Relaxed structures: Pnma CaZrO3(010) on P63mc InN(10-10)

2 cells of CaZrO3(010) on 3 of InN(10-10), with [100] along [0001]; the film is strained by −0.7% and −4.7% in the plane and +2.0% along its normal. The learned potential PET-MAD placed the film on the substrate, for up to three pairs of terminations. DFT then relaxed up to 6 Å on each side of the interface, with the rest of the substrate held and the rest of the film rigid, and the same atoms of each slab alone.

The interface (20 Ca, 48 In, 48 N, 60 O and 20 Zr atoms), relaxed in r2SCAN+rVV10:
196
Lattice="0 5.723 0 -10.6212 0 0 0 0 57.6" pbc="T T F"
N -8.852 3.538 7.182
N -5.312 3.538 7.182
N -1.771 3.538 7.182
In -8.853 5.551 7.471
In -5.313 5.551 7.471
In -1.772 5.551 7.471
In -7.081 2.881 8.113
In -3.54 2.881 8.113
In 0 2.881 8.113
N -7.083 0.724 8.197
N -3.542 0.724 8.197
N -0.002 0.724 8.197
N -7.081 3.559 10.23
N -3.541 3.559 10.23
N -0.001 3.559 10.23
In -7.082 5.714 10.298
In -3.542 5.714 10.298
In -0.001 5.714 10.298
In -8.851 2.888 11.248
In -5.311 2.888 11.248
In -1.771 2.888 11.248
N -8.852 0.715 11.258
N -5.312 0.715 11.258
N -1.772 0.715 11.258
In -8.851 0.011 13.303
In -5.311 0.011 13.303
In -1.77 0.011 13.303
N -8.851 3.566 13.303
N -5.311 3.566 13.303
N -1.77 3.566 13.303
N -7.081 0.705 14.325
N -3.54 0.705 14.325
N 0 0.705 14.325
In -7.081 2.872 14.325
In -3.54 2.872 14.325
In 0 2.872 14.325
In -7.081 0.011 16.369
In -3.54 0.011 16.369
In 0 0.011 16.369
N -7.081 3.566 16.369
N -3.54 3.566 16.369
N 0 3.566 16.369
N -8.851 0.705 17.391
N -5.311 0.705 17.391
N -1.77 0.705 17.391
In -8.851 2.872 17.391
In -5.311 2.872 17.391
In -1.77 2.872 17.391
In -8.851 0.011 19.435
In -5.311 0.011 19.435
In -1.77 0.011 19.435
N -8.851 3.566 19.435
N -5.311 3.566 19.435
N -1.77 3.566 19.435
N -7.081 0.705 20.457
N -3.54 0.705 20.457
N 0 0.705 20.457
In -7.081 2.872 20.457
In -3.54 2.872 20.457
In 0 2.872 20.457
In -7.081 0.011 22.502
In -3.54 0.011 22.502
In 0 0.011 22.502
N -7.081 3.566 22.502
N -3.54 3.566 22.502
N 0 3.566 22.502
N -8.851 0.705 23.523
N -5.311 0.705 23.523
N -1.77 0.705 23.523
In -8.851 2.872 23.523
In -5.311 2.872 23.523
In -1.77 2.872 23.523
In -8.791 0.019 25.577
In -5.382 0.027 25.593
In -1.789 0.014 25.563
N -8.794 3.577 25.55
N -5.352 3.571 25.602
N -1.803 3.57 25.552
In -10.608 2.841 26.423
N -10.591 0.696 26.483
N -3.587 0.698 26.514
In -3.56 2.848 26.566
In -7.095 2.879 26.659
N -7.102 0.705 26.777
N -10.595 3.559 28.426
In -10.619 5.681 28.524
In -3.56 5.707 28.57
N -3.513 3.547 28.652
N -7.155 3.617 28.801
In -7.105 0.081 28.951
N -1.771 0.61 29.339
In -1.669 2.644 29.353
In -8.994 2.751 29.477
In -5.29 2.854 29.558
N -5.19 0.716 29.728
N -9.031 0.676 29.844
O -0.526 2.756 31.269
O -5.703 2.862 31.641
Zr -10.057 0.862 31.951
Zr -4.836 0.856 31.985
O -1.135 5.629 32.029
O -6.625 5.713 31.977
Zr -1.995 3.829 32.251
Zr -7.329 3.871 32.31
O -3.212 2.175 32.506
O -8.588 2.271 32.537
O -3.708 4.99 32.511
O -9.048 5.009 32.678
Ca -2.186 0.685 34.019
Ca -7.551 0.7 34.075
O -10.584 1.247 34.111
O -5.315 1.208 34.103
Ca -4.581 3.441 34.061
Ca -9.909 3.479 34.183
O -1.529 3.948 34.161
O -6.807 4.009 34.194
O -3.757 4.932 35.649
O -8.405 2.105 35.708
O -3.09 2.078 35.683
O -9.043 4.961 35.702
Zr -10.081 0.973 36.14
Zr -4.757 0.961 36.133
Zr -7.403 3.837 36.24
Zr -2.125 3.831 36.221
O -5.752 2.691 36.684
O -0.447 2.713 36.669
O -6.393 5.562 36.691
O -1.102 5.562 36.657
O -9.512 0.73 38.216
O -4.201 0.73 38.216
Ca -7.321 1.307 38.215
Ca -2.01 1.307 38.215
O -7.979 3.591 38.215
O -2.668 3.591 38.215
Ca -10.17 4.168 38.216
Ca -4.86 4.168 38.216
O -5.76 2.706 39.773
O -0.45 2.706 39.773
O -6.422 5.569 39.774
O -1.111 5.569 39.774
Zr -10.074 0.962 40.255
Zr -4.763 0.962 40.255
Zr -7.417 3.824 40.255
Zr -2.106 3.824 40.255
O -8.415 2.081 40.735
O -3.104 2.081 40.735
O -9.077 4.941 40.736
O -3.766 4.941 40.736
Ca -7.515 0.619 42.293
Ca -2.204 0.619 42.293
O -5.324 1.196 42.294
O -0.014 1.196 42.294
Ca -9.977 3.48 42.294
Ca -4.666 3.48 42.294
O -6.856 4.058 42.294
O -1.545 4.058 42.294
O -8.414 2.079 43.852
O -3.103 2.079 43.852
O -9.077 4.941 43.853
O -3.766 4.941 43.853
Zr -10.073 0.963 44.334
Zr -4.762 0.963 44.334
Zr -7.419 3.824 44.332
Zr -2.108 3.824 44.332
O -5.76 2.706 44.814
O -0.45 2.706 44.814
O -6.419 5.567 44.815
O -1.109 5.567 44.815
O -9.522 0.724 46.355
O -4.212 0.724 46.355
Ca -7.326 1.309 46.362
Ca -2.015 1.309 46.362
O -7.969 3.585 46.354
O -2.659 3.585 46.354
Ca -10.167 4.17 46.362
Ca -4.856 4.17 46.362
O -5.704 2.774 47.995
O -0.393 2.774 47.995
O -6.476 5.635 47.994
O -1.165 5.635 47.994
Zr -10.054 0.959 48.422
Zr -4.744 0.959 48.422
Zr -7.437 3.822 48.422
Zr -2.126 3.822 48.422
O -8.358 2.043 48.861
O -3.048 2.043 48.861
O -9.136 4.902 48.858
O -3.826 4.902 48.858
Ca -7.341 0.592 50.291
Ca -2.03 0.592 50.291
Ca -10.148 3.451 50.29
Ca -4.838 3.451 50.29
O -10.542 1.233 50.413
O -5.231 1.233 50.413
O -6.95 4.095 50.413
O -1.639 4.095 50.413

The strained slab of Pnma CaZrO3(010) alone (20 Ca, 60 O and 20 Zr atoms), relaxed in r2SCAN+rVV10:
100
Lattice="0 5.723 0 -10.6212 0 0 0 0 32" pbc="T T F"
O -5.731 2.731 6.627
O -0.421 2.732 6.629
O -6.494 5.593 6.628
O -1.184 5.593 6.628
Zr -10.229 0.93 7.146
Zr -4.919 0.93 7.146
Zr -7.306 3.791 7.146
Zr -1.997 3.792 7.146
O -8.53 2.187 7.548
O -3.219 2.187 7.549
O -9.007 5.049 7.548
O -3.697 5.049 7.549
Ca -7.619 0.633 8.999
Ca -2.308 0.634 9
Ca -9.919 3.495 8.998
Ca -4.608 3.495 9.001
O -5.389 1.181 9.093
O -0.077 1.181 9.093
O -6.838 4.043 9.093
O -1.527 4.043 9.093
O -8.449 2.084 10.627
O -3.139 2.084 10.627
O -9.087 4.946 10.626
O -3.776 4.947 10.626
Zr -10.098 0.963 11.138
Zr -4.788 0.963 11.139
Zr -7.439 3.824 11.138
Zr -2.128 3.824 11.138
O -5.8 2.681 11.642
O -0.49 2.68 11.643
O -6.425 5.542 11.643
O -1.115 5.542 11.643
O -9.535 0.722 13.162
O -4.224 0.722 13.162
Ca -7.344 1.298 13.161
Ca -2.034 1.298 13.161
O -8.002 3.583 13.161
O -2.691 3.583 13.161
Ca -10.194 4.16 13.161
Ca -4.883 4.16 13.161
O -5.784 2.698 14.719
O -0.473 2.698 14.719
O -6.445 5.561 14.72
O -1.134 5.561 14.72
Zr -10.097 0.954 15.2
Zr -4.787 0.954 15.2
Zr -7.44 3.816 15.201
Zr -2.13 3.816 15.201
O -8.438 2.073 15.681
O -3.128 2.073 15.681
O -9.1 4.933 15.682
O -3.79 4.933 15.682
Ca -7.538 0.611 17.239
Ca -2.227 0.611 17.239
O -5.348 1.188 17.239
O -0.037 1.188 17.239
Ca -10 3.472 17.24
Ca -4.69 3.472 17.24
O -6.879 4.049 17.24
O -1.568 4.049 17.24
O -8.437 2.071 18.797
O -3.127 2.071 18.797
O -9.1 4.933 18.798
O -3.789 4.933 18.798
Zr -10.096 0.955 19.279
Zr -4.785 0.955 19.279
Zr -7.442 3.816 19.278
Zr -2.131 3.816 19.278
O -5.784 2.698 19.759
O -0.473 2.698 19.759
O -6.443 5.559 19.761
O -1.132 5.559 19.761
O -9.546 0.716 21.3
O -4.235 0.716 21.3
Ca -7.349 1.301 21.308
Ca -2.039 1.301 21.308
O -7.992 3.576 21.299
O -2.682 3.576 21.299
Ca -10.19 4.162 21.308
Ca -4.879 4.162 21.308
O -5.727 2.765 22.941
O -0.416 2.765 22.941
O -6.499 5.627 22.94
O -1.188 5.627 22.94
Zr -10.078 0.951 23.368
Zr -4.767 0.951 23.368
Zr -7.46 3.814 23.368
Zr -2.149 3.814 23.368
O -8.382 2.035 23.806
O -3.071 2.035 23.806
O -9.16 4.894 23.804
O -3.849 4.894 23.804
Ca -7.364 0.583 25.237
Ca -2.053 0.583 25.237
Ca -10.172 3.442 25.236
Ca -4.861 3.442 25.236
O -10.565 1.225 25.359
O -5.255 1.225 25.359
O -6.973 4.087 25.358
O -1.662 4.087 25.358

The interface (20 Ca, 48 In, 48 N, 60 O and 20 Zr atoms), relaxed in r2SCAN+rVV10:
196
Lattice="0 5.723 0 -10.6212 0 0 0 0 57.6" pbc="T T F"
N -8.852 3.538 7.082
N -5.312 3.538 7.082
N -1.771 3.538 7.082
In -8.853 5.551 7.37
In -5.313 5.551 7.37
In -1.772 5.551 7.37
In -7.081 2.881 8.012
In -3.54 2.881 8.012
In 0 2.881 8.012
N -7.083 0.724 8.096
N -3.542 0.724 8.096
N -0.002 0.724 8.096
N -7.081 3.559 10.13
N -3.541 3.559 10.13
N -0.001 3.559 10.13
In -7.082 5.714 10.198
In -3.542 5.714 10.198
In -0.001 5.714 10.198
In -8.851 2.888 11.147
In -5.311 2.888 11.147
In -1.771 2.888 11.147
N -8.852 0.715 11.158
N -5.312 0.715 11.158
N -1.772 0.715 11.158
In -8.851 0.011 13.203
In -5.311 0.011 13.203
In -1.77 0.011 13.203
N -8.851 3.566 13.203
N -5.311 3.566 13.203
N -1.77 3.566 13.203
N -7.081 0.705 14.225
N -3.54 0.705 14.225
N 0 0.705 14.225
In -7.081 2.872 14.225
In -3.54 2.872 14.225
In 0 2.872 14.225
In -7.081 0.011 16.269
In -3.54 0.011 16.269
In 0 0.011 16.269
N -7.081 3.566 16.269
N -3.54 3.566 16.269
N 0 3.566 16.269
N -8.851 0.705 17.291
N -5.311 0.705 17.291
N -1.77 0.705 17.291
In -8.851 2.872 17.291
In -5.311 2.872 17.291
In -1.77 2.872 17.291
In -8.851 0.011 19.335
In -5.311 0.011 19.335
In -1.77 0.011 19.335
N -8.851 3.566 19.335
N -5.311 3.566 19.335
N -1.77 3.566 19.335
N -7.081 0.705 20.357
N -3.54 0.705 20.357
N 0 0.705 20.357
In -7.081 2.872 20.357
In -3.54 2.872 20.357
In 0 2.872 20.357
In -7.081 0.011 22.401
In -3.54 0.011 22.401
In 0 0.011 22.401
N -7.081 3.566 22.401
N -3.54 3.566 22.401
N 0 3.566 22.401
N -8.851 0.705 23.423
N -5.311 0.705 23.423
N -1.77 0.705 23.423
In -8.851 2.872 23.423
In -5.311 2.872 23.423
In -1.77 2.872 23.423
In -8.815 0.012 25.495
In -5.361 0.014 25.473
In -1.744 0.025 25.458
N -8.78 3.562 25.469
N -5.401 3.567 25.467
N -1.763 3.576 25.47
N -3.545 0.728 26.38
In -10.559 2.861 26.385
In -3.606 2.879 26.351
N -10.604 0.705 26.484
N -7.078 0.649 26.59
In -7.091 2.818 26.616
In -3.525 0.089 28.44
N -10.547 3.618 28.446
N -3.647 3.652 28.413
In -0.005 0.05 28.591
N -7.104 3.436 28.738
In -7.039 5.627 28.714
In -1.802 2.861 28.902
N -1.798 0.877 29.456
In -5.215 2.686 29.544
N -8.845 0.552 29.61
N -5.217 0.582 29.562
In -8.978 2.648 29.562
O -9.533 2.784 31.675
O -4.925 2.909 31.656
Ca -9.165 5.147 31.744
Ca -4.519 5.218 31.692
Ca -1.33 1.876 31.84
O -6.741 5.46 31.904
O -0.683 5.504 31.945
Ca -6.996 2.02 32.074
O -3.149 0.764 33.052
O -2.457 3.514 33.101
O -8.589 0.659 33.587
Zr -4.109 2.512 33.709
O -7.704 3.43 33.67
Zr -1.532 5.255 33.703
Zr -9.495 2.489 33.903
Zr -6.857 5.279 33.914
O -5.795 1.353 34.134
O -0.599 1.391 34.218
O -5.063 4.281 34.229
O -10.55 4.145 34.405
O -3.65 2.235 35.768
Ca -6.725 2.764 35.825
O -2.102 5.085 35.848
Ca -9.621 5.665 35.845
O -8.95 2.213 35.891
Ca -1.425 2.801 35.874
O -7.406 5.077 35.923
Ca -4.261 5.669 35.876
O -5.842 1.333 37.416
O -0.531 1.333 37.416
O -10.491 4.193 37.415
O -5.181 4.193 37.415
Zr -9.494 2.45 37.897
Zr -4.184 2.45 37.897
Zr -6.837 5.312 37.898
Zr -1.526 5.312 37.898
O -8.497 0.706 38.379
O -3.187 0.706 38.379
O -7.835 3.569 38.377
O -2.525 3.569 38.377
Ca -6.935 2.107 39.935
Ca -1.624 2.107 39.935
O -10.055 2.683 39.936
O -4.745 2.683 39.936
Ca -9.397 4.968 39.936
Ca -4.087 4.968 39.936
O -6.276 5.545 39.936
O -0.965 5.545 39.936
O -8.497 0.706 41.495
O -3.186 0.706 41.495
O -7.834 3.567 41.494
O -2.524 3.567 41.494
Zr -9.493 2.451 41.976
Zr -4.182 2.451 41.976
Zr -6.839 5.311 41.975
Zr -1.528 5.311 41.975
O -5.84 1.331 42.457
O -0.529 1.331 42.457
O -10.491 4.194 42.456
O -5.181 4.194 42.456
O -8.932 2.217 44.015
O -3.621 2.217 44.015
Ca -6.741 2.794 44.014
Ca -1.431 2.794 44.014
O -7.399 5.079 44.014
O -2.088 5.079 44.014
Ca -9.591 5.655 44.014
Ca -4.28 5.655 44.014
O -5.842 1.333 45.573
O -0.531 1.333 45.573
O -10.491 4.193 45.571
O -5.181 4.193 45.571
Zr -9.493 2.459 46.044
Zr -4.183 2.459 46.044
Zr -6.838 5.321 46.045
Zr -1.527 5.321 46.045
O -8.488 0.721 46.553
O -3.177 0.721 46.553
O -7.844 3.583 46.552
O -2.534 3.583 46.552
O -10.093 2.683 48.087
O -4.782 2.683 48.087
O -6.239 5.544 48.087
O -0.928 5.544 48.087
Ca -7.008 2.126 48.172
Ca -1.697 2.126 48.172
Ca -9.325 4.989 48.17
Ca -4.015 4.989 48.17
O -8.412 0.815 49.635
O -3.102 0.815 49.635
O -7.92 3.676 49.635
O -2.61 3.676 49.635
Zr -9.623 2.426 50.035
Zr -4.312 2.426 50.035
Zr -6.709 5.286 50.035
Zr -1.399 5.286 50.035
O -5.897 1.369 50.534
O -0.587 1.369 50.534
O -10.434 4.231 50.538
O -5.124 4.231 50.538

The strained slab of Pnma CaZrO3(010) alone (20 Ca, 60 O and 20 Zr atoms), relaxed in r2SCAN+rVV10:
100
Lattice="0 5.723 0 -10.6212 0 0 0 0 32" pbc="T T F"
O -10.187 2.728 6.637
O -4.401 2.659 6.648
O -1.309 5.521 6.648
O -6.145 5.589 6.637
Ca -6.595 2.063 6.745
Ca -9.738 4.925 6.745
Ca -1.648 2.056 6.768
Ca -4.063 4.917 6.768
O -8.5 0.701 7.965
O -7.833 3.564 7.964
O -3.303 0.582 8.39
O -2.409 3.444 8.389
Zr -9.476 2.423 8.534
Zr -6.857 5.285 8.534
Zr -4.159 2.423 8.707
Zr -1.552 5.285 8.707
O -5.942 1.41 9.03
O -10.39 4.272 9.031
O -0.53 1.329 9.07
O -5.181 4.19 9.07
O -8.951 2.205 10.647
O -7.381 5.068 10.647
O -3.623 2.182 10.725
Ca -6.755 2.783 10.699
Ca -1.412 2.765 10.672
O -2.087 5.044 10.725
Ca -9.576 5.644 10.699
Ca -4.298 5.625 10.672
O -5.841 1.311 12.239
O -0.531 1.311 12.239
O -10.491 4.171 12.238
O -5.18 4.171 12.238
Zr -9.494 2.427 12.72
Zr -4.183 2.427 12.72
Zr -6.837 5.289 12.72
Zr -1.526 5.289 12.72
O -8.497 0.683 13.201
O -3.186 0.683 13.201
O -7.835 3.546 13.2
O -2.524 3.546 13.2
Ca -6.934 2.084 14.758
Ca -1.624 2.084 14.758
O -10.055 2.661 14.759
O -4.744 2.661 14.759
Ca -9.397 4.945 14.759
Ca -4.086 4.945 14.759
O -6.276 5.522 14.759
O -0.965 5.522 14.759
O -8.497 0.683 16.317
O -3.186 0.683 16.317
O -7.834 3.544 16.317
O -2.523 3.544 16.317
Zr -9.492 2.428 16.799
Zr -4.182 2.428 16.799
Zr -6.838 5.289 16.797
Zr -1.528 5.289 16.797
O -5.839 1.309 17.28
O -0.529 1.309 17.28
O -10.491 4.171 17.279
O -5.18 4.171 17.279
O -8.932 2.195 18.837
O -3.621 2.195 18.837
Ca -6.741 2.772 18.836
Ca -1.43 2.772 18.836
O -7.398 5.056 18.837
O -2.088 5.056 18.837
Ca -9.59 5.633 18.837
Ca -4.279 5.633 18.837
O -5.841 1.311 20.395
O -0.531 1.311 20.395
O -10.491 4.171 20.394
O -5.18 4.171 20.394
Zr -9.493 2.436 20.867
Zr -4.183 2.436 20.867
Zr -6.837 5.298 20.868
Zr -1.527 5.298 20.868
O -8.488 0.698 21.375
O -3.177 0.698 21.375
O -7.844 3.561 21.375
O -2.533 3.561 21.375
O -10.092 2.66 22.909
O -4.782 2.66 22.909
O -6.238 5.521 22.909
O -0.928 5.521 22.909
Ca -7.007 2.104 22.994
Ca -1.696 2.104 22.994
Ca -9.325 4.966 22.993
Ca -4.014 4.966 22.993
O -8.412 0.792 24.457
O -3.101 0.792 24.457
O -7.92 3.654 24.457
O -2.609 3.654 24.457
Zr -9.623 2.404 24.858
Zr -4.312 2.404 24.858
Zr -6.709 5.264 24.858
Zr -1.398 5.264 24.858
O -5.897 1.347 25.357
O -0.586 1.347 25.357
O -10.434 4.209 25.361
O -5.123 4.209 25.361
